Relaxed structures from a DFT study of the aqueous cleavage of the Si-O bond of Si(OH)2F-OSi(OH)3 (a cluster model of SiO2) by OH⁻ with N(CH3)4⁺; 3 further explicit waters, its parts already together

They can include metastable forms and fragments. Learned potentials proposed many of the starting structures.

The reactants' complex (4 C, 1 F, 24 H, 1 N, 10 O and 2 Si atoms, singlet), relaxed in B3LYP-D4 in a continuum of water:
42
pbc="F F F"
O 3.441 1.729 0.956
Si 2.904 0.471 0.059
O 2.409 -0.712 1.068
O 4.193 0.053 -0.849
O 1.661 0.932 -0.898
Si 0.698 0.43 -2.129
O -0.818 0.958 -1.846
O 0.857 -1.117 -2.435
F 1.203 1.328 -3.389
O -1.218 -2.598 -3.133
C -2.533 1.577 1.315
N -1.388 1.073 2.143
C -0.194 1.955 1.929
C -1.056 -0.33 1.733
C -1.773 1.091 3.591
O 3.433 -1.759 -2.71
O -2.71 -0.945 -1.564
O 0.941 -2.584 -0.197
H 2.872 2.063 1.665
H 1.845 -1.436 0.68
H 4.019 -0.612 -1.568
H -1.54 0.287 -1.719
H -2.299 -1.612 -2.174
H -1.386 -2.506 -4.083
H -2.766 2.6 1.634
H -3.395 0.92 1.477
H -2.232 1.562 0.262
H -0.461 2.976 2.225
H 0.63 1.581 2.548
H 0.078 1.919 0.869
H -0.774 -0.326 0.676
H -0.22 -0.684 2.347
H -1.941 -0.957 1.889
H -0.927 0.715 4.18
H -2.009 2.123 3.876
H -2.649 0.446 3.726
H 3.72 -1.555 -3.613
H 2.449 -1.572 -2.696
H -0.404 -2.041 -2.95
H -3.55 -0.701 -1.98
H 0.853 -2.09 -1.061
H 0.038 -2.653 0.147

The products' complex (4 C, 1 F, 24 H, 1 N, 10 O and 2 Si atoms, singlet), relaxed in B3LYP-D4 in a continuum of water:
42
pbc="F F F"
O 3.685 0.321 -2.515
Si 2.247 0.37 -1.69
O 2.113 -1.081 -0.862
O 1.16 0.402 -2.918
O 2.102 1.536 -0.627
Si 2.222 0.118 2.587
O 2.398 -1.296 1.798
O 2.806 1.39 1.786
F 3.128 -0.063 3.915
O -0.031 2.945 -0.248
C -1.542 -1.704 -1.517
N -1.76 -1.538 -0.043
C -3.195 -1.818 0.285
C -1.421 -0.135 0.36
C -0.882 -2.498 0.704
O 0.7 0.324 3.116
O -0.597 2.533 2.384
O -1.115 1.852 -2.523
H 4.485 0.184 -1.987
H 2.234 -1.901 -1.363
H 0.21 3.875 -0.374
H 2.284 -1.276 0.813
H 2.549 1.464 0.783
H -0.832 2.335 -1.706
H -1.785 -2.738 -1.789
H -2.198 -1.003 -2.045
H -0.493 -1.483 -1.739
H -3.428 -2.845 -0.019
H -3.823 -1.105 -0.262
H -3.334 -1.698 1.366
H -1.591 -0.033 1.437
H -0.369 0.053 0.126
H -2.063 0.554 -0.199
H 0.161 -2.281 0.449
H -1.149 -3.518 0.404
H -1.048 -2.357 1.778
H -0.431 2.693 1.418
H 0.207 1.151 2.849
H -1.555 2.416 2.461
H 0.824 2.416 -0.406
H -1.19 2.536 -3.205
H 0.316 0.903 -2.783

An intermediate (4 C, 1 F, 24 H, 1 N, 10 O and 2 Si atoms, singlet), relaxed in B3LYP-D4 in a continuum of water:
42
pbc="F F F"
O 2.92 -0.984 -0.151
Si 1.954 -0.482 1.084
O 1.012 -1.755 1.491
O 2.841 -0.103 2.409
O 1.095 0.806 0.592
Si 1.108 1.95 -0.723
O 2.223 2.924 0.092
O -0.532 2.22 -0.512
F 1.118 3.108 -2.051
O 3.557 2.504 2.386
C -2.897 -2.563 -1.754
N -1.879 -1.49 -1.514
C -0.505 -2.042 -1.751
C -1.988 -1.004 -0.099
C -2.125 -0.349 -2.455
O -0.586 1.488 2.674
O 1.68 0.77 -1.789
O -0.845 -1.146 3.384
H 2.677 -0.509 -0.978
H 0.353 -1.613 2.216
H 3.157 0.836 2.466
H 2.475 3.719 -0.4
H -0.884 2.876 -1.131
H 3.05 2.724 1.56
H -2.813 -2.897 -2.795
H -3.894 -2.146 -1.565
H -2.695 -3.394 -1.068
H -0.327 -2.853 -1.037
H -0.456 -2.418 -2.78
H 0.221 -1.235 -1.607
H -1.839 -1.856 0.573
H -1.215 -0.248 0.069
H -2.986 -0.573 0.042
H -2.026 -0.719 -3.483
H -1.384 0.432 -2.253
H -3.137 0.033 -2.281
H -0.049 1.998 3.298
H 0.002 1.338 1.894
H 1.854 1.1 -2.682
H 3.119 3.002 3.093
H -0.546 -1.283 4.295
H -0.808 -0.167 3.242
